Relaxed structures from a DFT study of NH on Se's site in free-standing monolayer 2H-MoSe2

They can include metastable forms and reference structures, such as a clean host or a free molecule. Learned potentials proposed many of the starting structures, and made any amorphous part.

A slab (HMo36NSe71, charge -1, net moment 1 μB), relaxed in r2SCAN+rVV10:
109
Lattice="19.822 0 0 -9.911 17.1663 0 0 0 19" pbc="T T F"
Se 0.001 1.908 7.586
Se 3.31 1.911 7.762
Se 6.608 1.91 7.817
Se 9.913 1.91 7.831
Se 13.215 1.911 7.818
Se 16.512 1.91 7.764
Se -1.659 4.773 7.763
Se 1.659 4.771 7.762
Se 4.961 4.771 7.811
Se 8.261 4.769 7.833
Se 11.562 4.768 7.834
Se 14.862 4.771 7.811
Se -3.306 7.627 7.817
Se 0.001 7.641 7.797
Se 3.307 7.628 7.817
Se 6.609 7.629 7.833
Se 9.912 7.629 7.838
Se 13.213 7.63 7.833
Se -4.957 10.489 7.831
Se -1.653 10.492 7.823
Se 1.655 10.491 7.823
Se 4.959 10.489 7.83
Se 8.259 10.488 7.833
Se 11.563 10.487 7.833
Se -6.61 13.349 7.816
Se -3.302 13.348 7.822
Se 3.304 13.349 7.823
Se 6.611 13.349 7.818
Se 9.912 13.345 7.81
Se 0.002 13.352 7.825
Se -8.258 16.203 7.763
Se -4.945 16.207 7.797
Se -1.649 16.213 7.823
Se 1.651 16.213 7.824
Se 4.948 16.208 7.798
Se 8.259 16.205 7.763
Mo 3.291 0.007 9.421
Mo 16.533 0.008 9.423
Mo 0.001 0.091 9.356
Mo -1.572 2.815 9.357
Mo 1.574 2.816 9.356
Mo 0.001 5.707 9.422
Mo 6.599 0.002 9.467
Mo 9.912 0.001 9.481
Mo 13.225 0.002 9.469
Mo 4.931 2.858 9.454
Mo 8.253 2.859 9.483
Mo 11.57 2.86 9.484
Mo 14.891 2.86 9.455
Mo -3.29 5.702 9.454
Mo 3.289 5.701 9.454
Mo 6.601 5.718 9.482
Mo 9.911 5.721 9.492
Mo 13.221 5.718 9.483
Mo -4.95 8.576 9.483
Mo -1.649 8.574 9.467
Mo 1.65 8.574 9.467
Mo 4.951 8.578 9.483
Mo 8.259 8.583 9.491
Mo 11.564 8.583 9.491
Mo -3.303 11.444 9.48
Mo 0.001 11.442 9.478
Mo 3.305 11.443 9.481
Mo -6.61 11.451 9.483
Mo 6.611 11.45 9.483
Mo 9.911 11.451 9.482
Mo -8.269 14.325 9.453
Mo -4.961 14.311 9.467
Mo -1.652 14.306 9.478
Mo 1.654 14.306 9.478
Mo 4.963 14.312 9.468
Mo 8.271 14.326 9.454
N 0.001 1.908 10.398
Se 3.211 1.911 11.067
Se 6.577 1.907 11.122
Se 9.912 1.907 11.137
Se 13.245 1.908 11.123
Se 16.612 1.911 11.068
Se -1.609 4.687 11.067
Se 1.609 4.685 11.067
Se 4.931 4.754 11.119
Se 8.251 4.764 11.141
Se 11.571 4.763 11.141
Se 14.892 4.755 11.12
Se -3.288 7.602 11.123
Se 0.001 7.595 11.107
Se 3.289 7.602 11.122
Se 6.6 7.623 11.14
Se 9.912 7.629 11.147
Se 13.222 7.625 11.141
Se -4.954 10.491 11.135
Se -1.651 10.48 11.129
Se 1.651 10.479 11.129
Se 4.956 10.491 11.136
Se 8.26 10.499 11.141
Se 11.563 10.499 11.14
Se -6.623 13.378 11.122
Se -3.312 13.357 11.129
Se 0.001 13.352 11.132
Se 3.313 13.358 11.13
Se 6.624 13.377 11.122
Se 9.913 13.38 11.12
Se -4.985 16.229 11.106
Se -1.662 16.217 11.129
Se 1.662 16.216 11.13
Se 4.988 16.23 11.108
Se -8.308 16.289 11.066
Se 8.31 16.29 11.067
H 0.002 1.908 11.414

A slab (HMo36NSe71, charge -2, net moment 2 μB), relaxed in r2SCAN+rVV10:
109
Lattice="19.822 0 0 -9.911 17.1663 0 0 0 19" pbc="T T F"
Se 0.081 1.952 7.659
Se 3.35 1.922 7.929
Se -1.648 4.762 7.94
Se 1.689 4.8 7.928
Se -8.262 16.217 7.942
Se 4.89 16.174 7.932
Se 6.627 1.91 7.993
Se 9.918 1.906 8.013
Se 13.214 1.896 7.996
Se 16.521 1.914 7.954
Se 4.984 4.784 7.986
Se 8.277 4.773 8.015
Se 11.572 4.764 8.018
Se 14.87 4.766 7.992
Se -3.298 7.625 7.996
Se 0.005 7.637 7.979
Se 3.317 7.644 7.992
Se 6.621 7.641 8.015
Se 9.922 7.635 8.022
Se 13.221 7.631 8.018
Se -4.955 10.49 8.017
Se -1.654 10.49 8.008
Se 1.649 10.489 8.006
Se 4.959 10.496 8.013
Se 8.261 10.499 8.018
Se 11.568 10.494 8.018
Se -3.305 13.348 8.009
Se -0.008 13.346 8.008
Se 3.287 13.338 8.008
Se -6.607 13.357 7.997
Se 6.599 13.355 7.996
Se 9.912 13.354 7.993
Se -4.946 16.212 7.98
Se -1.654 16.209 8.006
Se 1.633 16.203 8.008
Se 8.269 16.209 7.954
H 18.225 0.985 9.431
Mo 0.061 0.211 9.539
Mo -1.438 2.807 9.538
Mo 1.6 2.83 9.509
Mo 3.297 0.023 9.6
Mo 6.602 0.006 9.649
Mo 4.965 2.871 9.628
Mo 14.868 2.859 9.634
Mo -3.285 5.706 9.633
Mo 0.018 5.703 9.599
Mo 3.318 5.724 9.627
Mo 1.656 8.574 9.649
Mo -8.263 14.327 9.634
Mo 8.259 14.305 9.635
Mo 6.481 17.092 9.609
Mo 11.577 2.849 9.666
Mo 8.263 2.859 9.664
Mo 6.618 5.727 9.661
Mo 9.925 5.725 9.674
Mo 13.229 5.717 9.664
Mo -4.939 8.575 9.667
Mo -1.647 8.571 9.651
Mo 4.956 8.585 9.664
Mo 8.27 8.592 9.674
Mo 11.572 8.587 9.675
Mo -3.303 11.443 9.666
Mo -0.003 11.44 9.664
Mo 3.297 11.436 9.665
Mo -6.605 11.461 9.667
Mo 6.605 11.46 9.666
Mo 9.915 11.457 9.665
Mo -4.963 14.314 9.652
Mo -1.656 14.303 9.664
Mo 1.638 14.296 9.664
Mo 4.94 14.311 9.651
Mo 3.302 17.148 9.651
Mo -0.009 17.163 9.665
N 0.101 1.965 10.504
Se 3.235 1.933 11.241
Se 16.619 1.911 11.237
Se 1.641 4.695 11.241
Se 8.314 16.297 11.238
Se 6.588 1.911 11.305
Se 9.917 1.905 11.32
Se 13.247 1.896 11.308
Se -1.594 4.676 11.254
Se 14.903 4.748 11.298
Se 4.95 4.764 11.294
Se 8.264 4.768 11.32
Se 11.582 4.759 11.321
Se -3.279 7.596 11.308
Se 0.008 7.585 11.286
Se 3.298 7.609 11.305
Se 6.61 7.632 11.32
Se 9.921 7.634 11.329
Se 13.231 7.623 11.323
Se -4.953 10.49 11.319
Se -1.651 10.475 11.314
Se 1.647 10.472 11.315
Se 4.957 10.495 11.32
Se 8.262 10.51 11.321
Se 11.567 10.505 11.323
Se -0.008 13.345 11.321
Se 3.298 13.346 11.314
Se -6.623 13.387 11.309
Se -3.316 13.358 11.315
Se 6.615 13.384 11.308
Se 9.912 13.391 11.299
Se -4.989 16.24 11.287
Se -1.669 16.215 11.315
Se 1.646 16.209 11.314
Se 4.93 16.197 11.341
Se -8.309 16.307 11.254

A slab (HMo36NSe71, charge -2), relaxed in r2SCAN+rVV10:
109
Lattice="19.822 0 0 -9.911 17.1663 0 0 0 19" pbc="T T F"
Se 0.087 1.956 7.615
Se 4.862 16.156 7.796
Se 3.355 1.923 7.882
Se 6.632 1.909 7.947
Se 13.23 1.884 7.948
Se 16.537 1.877 7.922
Se 14.875 4.749 7.944
Se -1.645 4.754 7.89
Se 1.692 4.803 7.882
Se 4.989 4.786 7.936
Se 0.002 7.634 7.932
Se 3.319 7.648 7.947
Se 6.596 13.374 7.948
Se 9.9 13.366 7.944
Se -8.268 16.224 7.891
Se -4.95 16.211 7.933
Se 8.241 16.242 7.923
Se 9.924 1.9 7.965
Se 8.283 4.772 7.967
Se 11.582 4.755 7.974
Se -3.3 7.616 7.955
Se 6.624 7.646 7.967
Se 9.925 7.636 7.975
Se 13.223 7.628 7.969
Se -4.96 10.487 7.97
Se -1.66 10.485 7.963
Se 1.643 10.489 7.957
Se 4.957 10.504 7.964
Se 8.258 10.511 7.974
Se 11.567 10.497 7.97
Se -3.312 13.346 7.963
Se -0.016 13.341 7.96
Se 3.288 13.345 7.97
Se -6.617 13.36 7.955
Se -1.657 16.203 7.957
Se 1.64 16.201 7.97
H 18.248 0.997 9.389
Mo 0.064 0.219 9.493
Mo -1.429 2.806 9.493
Mo 1.608 2.834 9.466
Mo 3.293 0.022 9.555
Mo 6.6 0.001 9.604
Mo 11.582 2.836 9.619
Mo 14.894 2.846 9.588
Mo 4.969 2.876 9.581
Mo 8.27 2.859 9.618
Mo -3.281 5.689 9.589
Mo 0.016 5.701 9.554
Mo 3.325 5.724 9.58
Mo 6.622 5.729 9.613
Mo 9.93 5.723 9.627
Mo 13.237 5.715 9.618
Mo -4.944 8.574 9.622
Mo -1.647 8.566 9.607
Mo 1.651 8.574 9.603
Mo 4.961 8.591 9.617
Mo 8.271 8.596 9.627
Mo 11.573 8.588 9.629
Mo -3.311 11.439 9.622
Mo -0.01 11.437 9.619
Mo 3.29 11.43 9.619
Mo -6.608 11.457 9.622
Mo 6.596 11.472 9.619
Mo 9.917 11.465 9.618
Mo -8.276 14.339 9.59
Mo -4.967 14.316 9.607
Mo -1.663 14.299 9.619
Mo 1.626 14.289 9.618
Mo 8.26 14.332 9.588
Mo 4.932 14.374 9.604
Mo 6.362 17.026 9.565
Mo 3.355 17.109 9.604
Mo -0.019 17.159 9.619
N 0.116 1.973 10.47
Se 3.243 1.935 11.197
Se 16.634 1.875 11.179
Se -1.59 4.667 11.217
Se 1.646 4.7 11.197
Se 4.955 4.767 11.25
Se 0.006 7.582 11.243
Se -4.993 16.24 11.243
Se -8.316 16.315 11.218
Se 8.288 16.327 11.178
Se 6.593 1.911 11.258
Se 9.923 1.899 11.275
Se 13.263 1.884 11.263
Se 11.591 4.75 11.272
Se 14.906 4.73 11.256
Se 8.27 4.768 11.275
Se -3.282 7.587 11.262
Se 3.301 7.613 11.258
Se 6.613 7.637 11.275
Se 9.923 7.635 11.283
Se 13.232 7.62 11.28
Se -4.958 10.488 11.277
Se -1.657 10.471 11.271
Se 1.642 10.473 11.272
Se 4.955 10.502 11.275
Se 8.258 10.522 11.272
Se 11.564 10.508 11.28
Se -0.015 13.342 11.279
Se -6.633 13.39 11.262
Se -3.323 13.356 11.271
Se 3.301 13.355 11.259
Se 6.613 13.403 11.263
Se 9.898 13.402 11.257
Se -1.672 16.211 11.273
Se 1.655 16.207 11.259
Se 4.904 16.18 11.385

A slab (HMo36NSe71, charge -2), relaxed in r2SCAN+rVV10:
109
Lattice="19.822 0 0 -9.911 17.1663 0 0 0 19" pbc="T T F"
Se 0.001 1.907 7.588
Se 3.313 1.91 7.77
Se 6.609 1.91 7.829
Se 9.912 1.91 7.846
Se 13.214 1.91 7.829
Se 16.51 1.91 7.769
Se -1.659 4.774 7.769
Se 1.66 4.774 7.77
Se 4.961 4.771 7.823
Se 8.262 4.769 7.849
Se 11.561 4.769 7.849
Se 14.861 4.771 7.823
Se -3.307 7.629 7.829
Se 0 7.641 7.809
Se 3.308 7.628 7.829
Se 6.61 7.63 7.849
Se 13.213 7.63 7.848
Se -4.958 10.488 7.846
Se -1.653 10.492 7.838
Se 1.654 10.492 7.838
Se 4.959 10.488 7.846
Se 8.259 10.487 7.849
Se 11.563 10.487 7.849
Se -6.609 13.348 7.828
Se -3.302 13.348 7.837
Se 3.303 13.348 7.838
Se 6.61 13.348 7.829
Se 9.911 13.344 7.823
Se 0.001 13.351 7.839
Se -8.258 16.202 7.77
Se -4.944 16.206 7.809
Se -1.648 16.212 7.838
Se 1.65 16.212 7.838
Se 4.945 16.206 7.809
Se 8.258 16.202 7.77
Se 9.911 7.629 7.853
Mo 3.29 0.007 9.428
Mo 16.533 0.008 9.428
Mo 0 0.092 9.358
Mo -1.571 2.814 9.358
Mo 1.572 2.814 9.358
Mo 0 5.705 9.428
Mo 6.599 0.003 9.478
Mo 9.912 0 9.493
Mo 13.224 0.004 9.478
Mo 4.933 2.856 9.462
Mo 8.251 2.858 9.495
Mo 11.572 2.858 9.496
Mo 14.89 2.856 9.462
Mo -3.288 5.704 9.462
Mo 3.289 5.703 9.463
Mo 6.601 5.718 9.494
Mo 9.911 5.723 9.505
Mo 13.221 5.718 9.494
Mo -4.949 8.576 9.495
Mo -1.651 8.572 9.478
Mo 1.651 8.572 9.478
Mo 4.949 8.575 9.496
Mo 8.26 8.582 9.505
Mo 11.562 8.582 9.505
Mo -3.304 11.443 9.493
Mo 0 11.444 9.491
Mo 3.305 11.443 9.494
Mo -6.609 11.452 9.495
Mo 6.61 11.452 9.496
Mo 9.911 11.451 9.494
Mo -8.267 14.326 9.462
Mo -4.963 14.31 9.478
Mo -1.651 14.304 9.491
Mo 1.652 14.304 9.491
Mo 4.964 14.31 9.478
Mo 8.268 14.326 9.462
N -0.001 1.907 10.397
Se 3.209 1.911 11.07
Se 6.575 1.907 11.131
Se 9.912 1.906 11.146
Se 13.248 1.907 11.132
Se 16.615 1.912 11.07
Se -1.608 4.683 11.07
Se 1.609 4.682 11.07
Se 4.929 4.752 11.126
Se 14.894 4.752 11.125
Se -3.288 7.601 11.131
Se 0 7.591 11.113
Se 3.288 7.6 11.132
Se -4.955 10.49 11.146
Se -1.65 10.478 11.139
Se 1.651 10.478 11.139
Se 4.956 10.49 11.146
Se -6.624 13.379 11.131
Se -3.313 13.358 11.138
Se 0 13.351 11.144
Se 3.314 13.358 11.139
Se 6.625 13.379 11.132
Se 9.911 13.382 11.126
Se -4.988 16.231 11.113
Se -1.662 16.217 11.139
Se 1.664 16.217 11.139
Se 4.989 16.231 11.113
Se -8.311 16.292 11.07
Se 8.312 16.292 11.07
Se 8.251 4.763 11.151
Se 11.572 4.763 11.151
Se 6.599 7.623 11.151
Se 9.911 7.629 11.159
Se 13.223 7.623 11.151
Se 8.26 10.5 11.151
Se 11.563 10.5 11.15
H -0.004 1.908 11.412

A slab (HMo36NSe71), relaxed in rev-vdW-DF2:
109
Lattice="19.8217 0 0 -9.9108 17.1661 0 0 0 19" pbc="T T F"
Se 0.002 1.907 7.571
Se 3.313 1.911 7.743
Se 16.511 1.911 7.737
Se -1.658 4.774 7.739
Se 1.659 4.773 7.743
Se -8.257 16.204 7.744
Se 8.26 16.203 7.74
Se 6.609 1.911 7.8
Se 9.91 1.91 7.812
Se 13.213 1.911 7.795
Se 4.962 4.772 7.791
Se 8.261 4.77 7.816
Se 11.56 4.771 7.814
Se 14.86 4.773 7.787
Se -3.308 7.63 7.797
Se 0.001 7.642 7.776
Se 3.308 7.628 7.799
Se 6.61 7.63 7.816
Se 9.91 7.629 7.822
Se 13.211 7.631 7.815
Se -4.958 10.489 7.813
Se -1.654 10.493 7.805
Se 1.654 10.492 7.805
Se 4.959 10.488 7.813
Se 8.26 10.487 7.816
Se 11.562 10.488 7.816
Se -6.609 13.349 7.8
Se -3.303 13.349 7.806
Se 3.303 13.347 7.803
Se 6.611 13.347 7.797
Se 9.912 13.344 7.79
Se -0.001 13.351 7.807
Se -4.945 16.206 7.779
Se -1.65 16.213 7.805
Se 1.648 16.212 7.803
Se 4.945 16.205 7.773
Mo 3.292 0.008 9.42
Mo 16.53 0.007 9.414
Mo 0 0.088 9.355
Mo -1.576 2.817 9.351
Mo 1.575 2.816 9.356
Mo 14.891 2.86 9.447
Mo -3.292 5.702 9.448
Mo -0.001 5.708 9.418
Mo 6.599 0.002 9.468
Mo 9.911 0.001 9.479
Mo 13.224 0.002 9.463
Mo 4.932 2.861 9.453
Mo 8.253 2.861 9.483
Mo 11.57 2.861 9.48
Mo 3.291 5.701 9.452
Mo 6.601 5.718 9.483
Mo 9.911 5.721 9.492
Mo 13.22 5.719 9.48
Mo -4.952 8.577 9.482
Mo -1.649 8.574 9.465
Mo 1.649 8.574 9.466
Mo 4.952 8.577 9.484
Mo 8.258 8.583 9.493
Mo 11.563 8.583 9.493
Mo -6.61 11.45 9.484
Mo -3.305 11.443 9.481
Mo 0 11.442 9.478
Mo 3.305 11.443 9.48
Mo 6.611 11.449 9.482
Mo 9.91 11.451 9.483
Mo -8.271 14.326 9.452
Mo -4.961 14.312 9.468
Mo -1.654 14.306 9.479
Mo 1.654 14.306 9.477
Mo 4.962 14.311 9.463
Mo 8.271 14.326 9.45
N -0.002 1.908 10.404
Se 3.213 1.912 11.083
Se 6.577 1.908 11.14
Se 13.247 1.908 11.134
Se 16.608 1.911 11.077
Se -1.612 4.689 11.08
Se 1.608 4.688 11.081
Se 4.931 4.754 11.137
Se 14.891 4.753 11.132
Se -3.289 7.601 11.136
Se 0 7.594 11.123
Se 3.288 7.602 11.139
Se -1.65 10.479 11.147
Se 1.651 10.479 11.146
Se -6.624 13.378 11.139
Se -3.312 13.357 11.148
Se 0.001 13.351 11.15
Se 3.314 13.358 11.145
Se 6.623 13.378 11.136
Se 9.91 13.38 11.137
Se -4.986 16.23 11.125
Se -1.661 16.217 11.147
Se 1.663 16.217 11.144
Se 4.986 16.23 11.119
Se -8.308 16.289 11.081
Se 8.307 16.29 11.079
Se 9.913 1.907 11.153
Se 8.251 4.764 11.16
Se 11.572 4.763 11.157
Se 6.599 7.624 11.16
Se 9.911 7.629 11.166
Se 13.223 7.623 11.158
Se -4.955 10.489 11.155
Se 4.955 10.491 11.154
Se 8.259 10.5 11.16
Se 11.562 10.5 11.16
H -0.001 1.91 11.429

A slab (HMo81NSe161), relaxed in r2SCAN+rVV10:
244
Lattice="29.733 0 0 -14.8665 25.7495 0 0 0 19" pbc="T T F"
Se 0.001 1.908 7.585
Se 3.31 1.912 7.759
Se 6.607 1.91 7.822
Se 9.911 1.909 7.85
Se 19.822 1.909 7.849
Se 23.126 1.91 7.821
Se 26.424 1.912 7.759
Se -1.658 4.773 7.76
Se 1.658 4.772 7.761
Se 4.96 4.771 7.812
Se 8.261 4.77 7.844
Se 21.471 4.77 7.843
Se 24.772 4.772 7.811
Se -3.306 7.629 7.823
Se 0 7.642 7.801
Se 3.306 7.628 7.823
Se 6.609 7.631 7.844
Se 23.123 7.631 7.844
Se -1.654 10.494 7.838
Se 1.653 10.494 7.838
Se -9.913 19.073 7.85
Se 9.912 19.073 7.849
Se 13.215 19.071 7.844
Se 16.519 19.071 7.844
Se -11.565 21.933 7.823
Se -8.257 21.931 7.838
Se 8.256 21.93 7.837
Se 11.565 21.933 7.821
Se 14.867 21.928 7.81
Se -13.214 24.789 7.761
Se -9.901 24.79 7.8
Se -6.603 24.795 7.837
Se 6.603 24.795 7.837
Se 9.901 24.79 7.798
Se 13.216 24.788 7.758
Se 13.215 1.909 7.861
Se 16.518 1.909 7.861
Se 11.564 4.769 7.86
Se 14.867 4.769 7.865
Se 18.169 4.769 7.86
Se 9.912 7.63 7.86
Se 13.215 7.63 7.867
Se 16.518 7.63 7.867
Se 19.821 7.63 7.86
Se -4.957 10.489 7.85
Se 4.957 10.489 7.85
Se 8.26 10.491 7.86
Se 11.564 10.491 7.867
Se 14.867 10.491 7.87
Se 18.169 10.491 7.867
Se 21.473 10.491 7.86
Se -6.608 13.351 7.861
Se -3.305 13.353 7.856
Se 0 13.354 7.852
Se 3.305 13.353 7.856
Se 6.608 13.351 7.861
Se 9.912 13.351 7.865
Se 13.215 13.351 7.867
Se 16.518 13.351 7.867
Se 19.821 13.351 7.865
Se -8.26 16.212 7.861
Se -4.956 16.212 7.861
Se -1.652 16.213 7.861
Se 1.652 16.213 7.861
Se 4.956 16.212 7.861
Se 8.26 16.212 7.861
Se 11.563 16.211 7.86
Se 14.867 16.211 7.86
Se 18.17 16.211 7.86
Se -6.607 19.072 7.856
Se -3.303 19.073 7.861
Se 0 19.074 7.862
Se 3.303 19.073 7.861
Se 6.607 19.072 7.856
Se -4.953 21.933 7.853
Se -1.651 21.935 7.861
Se 1.651 21.935 7.861
Se 4.953 21.933 7.853
Se -3.302 24.796 7.856
Se 0 24.797 7.861
Se 3.302 24.796 7.856
Mo 3.289 0.009 9.423
Mo 26.445 0.008 9.421
Mo 0 0.091 9.355
Mo -1.573 2.815 9.355
Mo 1.573 2.815 9.356
Mo 0 5.705 9.424
Mo 6.594 0.003 9.476
Mo 9.904 0.001 9.505
Mo 13.212 0.001 9.517
Mo 16.521 0.001 9.517
Mo 19.829 0.001 9.504
Mo 23.139 0.003 9.475
Mo 4.927 2.86 9.457
Mo 8.245 2.86 9.496
Mo 11.557 2.861 9.514
Mo 14.867 2.861 9.52
Mo 18.176 2.861 9.515
Mo 21.488 2.86 9.495
Mo 24.807 2.86 9.455
Mo -3.289 5.698 9.456
Mo 3.288 5.698 9.457
Mo 6.597 5.716 9.491
Mo 9.905 5.72 9.512
Mo 13.213 5.721 9.522
Mo 16.52 5.721 9.522
Mo 19.828 5.72 9.512
Mo 23.136 5.716 9.491
Mo -4.948 8.572 9.497
Mo -1.648 8.57 9.478
Mo 1.647 8.57 9.478
Mo 4.947 8.571 9.497
Mo 8.254 8.579 9.513
Mo 11.56 8.582 9.522
Mo 14.867 8.582 9.526
Mo 18.173 8.582 9.522
Mo 21.479 8.579 9.512
Mo -6.604 11.439 9.515
Mo -3.302 11.437 9.505
Mo 0 11.437 9.499
Mo 3.302 11.437 9.505
Mo 6.604 11.439 9.515
Mo 9.909 11.443 9.522
Mo 13.214 11.445 9.526
Mo 16.519 11.445 9.526
Mo 19.824 11.443 9.522
Mo -8.259 14.305 9.52
Mo -4.955 14.303 9.517
Mo -1.652 14.302 9.513
Mo 1.652 14.302 9.513
Mo 4.955 14.303 9.517
Mo 8.259 14.305 9.52
Mo 11.563 14.307 9.522
Mo 14.867 14.308 9.522
Mo 18.17 14.307 9.522
Mo -9.914 17.172 9.514
Mo -6.609 17.168 9.517
Mo -3.305 17.166 9.518
Mo 0 17.165 9.518
Mo 3.305 17.166 9.518
Mo 6.609 17.168 9.517
Mo 9.914 17.172 9.515
Mo 13.216 17.173 9.511
Mo 16.517 17.173 9.512
Mo -11.569 20.04 9.496
Mo -8.264 20.033 9.505
Mo -4.958 20.029 9.513
Mo -1.653 20.028 9.518
Mo 1.653 20.028 9.518
Mo 4.958 20.029 9.513
Mo 8.264 20.033 9.505
Mo 11.569 20.04 9.496
Mo 14.866 20.039 9.491
Mo -13.228 22.914 9.456
Mo -9.92 22.899 9.477
Mo -6.614 22.892 9.499
Mo -3.307 22.89 9.513
Mo 0 22.889 9.518
Mo 3.307 22.89 9.513
Mo 6.614 22.892 9.499
Mo 9.92 22.898 9.475
Mo 13.228 22.914 9.455
N -0.001 1.907 10.4
Se 3.207 1.911 11.071
Se 6.566 1.909 11.133
Se 23.168 1.908 11.131
Se 26.526 1.91 11.068
Se -1.608 4.683 11.071
Se 1.607 4.683 11.071
Se 24.808 4.75 11.126
Se 4.925 4.75 11.127
Se -3.284 7.592 11.133
Se 0 7.586 11.117
Se 3.284 7.593 11.133
Se -11.585 21.971 11.132
Se 8.278 21.951 11.149
Se 11.585 21.97 11.131
Se 14.866 21.971 11.127
Se -9.948 24.818 11.116
Se -6.63 24.804 11.149
Se 6.63 24.804 11.149
Se 9.949 24.817 11.114
Se -13.266 24.878 11.069
Se 13.266 24.877 11.069
Se 9.892 1.908 11.162
Se 13.209 1.907 11.174
Se 16.524 1.908 11.174
Se 19.841 1.908 11.161
Se 8.24 4.762 11.157
Se 11.554 4.766 11.173
Se 14.867 4.767 11.178
Se 18.179 4.766 11.173
Se 21.493 4.761 11.157
Se 6.592 7.616 11.158
Se 9.902 7.624 11.173
Se 13.212 7.627 11.18
Se 16.521 7.627 11.18
Se 19.831 7.624 11.173
Se 23.141 7.616 11.158
Se -4.946 10.474 11.162
Se -1.648 10.467 11.15
Se 1.648 10.467 11.15
Se 4.946 10.474 11.162
Se 8.252 10.484 11.173
Se 11.559 10.489 11.18
Se 14.867 10.49 11.183
Se 18.174 10.489 11.18
Se 21.481 10.484 11.173
Se -6.605 13.347 11.174
Se -3.301 13.341 11.168
Se 0 13.339 11.165
Se 3.301 13.341 11.168
Se 6.605 13.347 11.174
Se 9.91 13.352 11.178
Se 13.214 13.355 11.18
Se 16.519 13.355 11.18
Se 19.823 13.352 11.178
Se -8.262 16.217 11.174
Se -4.957 16.212 11.174
Se -1.652 16.208 11.173
Se 1.652 16.208 11.173
Se 4.957 16.212 11.174
Se 8.262 16.217 11.174
Se 11.565 16.222 11.173
Se 14.867 16.223 11.173
Se 18.168 16.222 11.173
Se -9.921 19.09 11.162
Se -6.615 19.081 11.168
Se -3.308 19.076 11.173
Se 0 19.074 11.175
Se 3.308 19.076 11.173
Se 6.615 19.081 11.168
Se 9.921 19.09 11.162
Se 13.219 19.094 11.157
Se 16.514 19.094 11.157
Se -4.967 21.941 11.165
Se -1.655 21.937 11.173
Se 1.655 21.937 11.173
Se 4.967 21.941 11.166
Se -8.278 21.951 11.15
Se -3.314 24.799 11.168
Se 0 24.798 11.174
Se 3.314 24.799 11.168
H 0 1.91 11.415
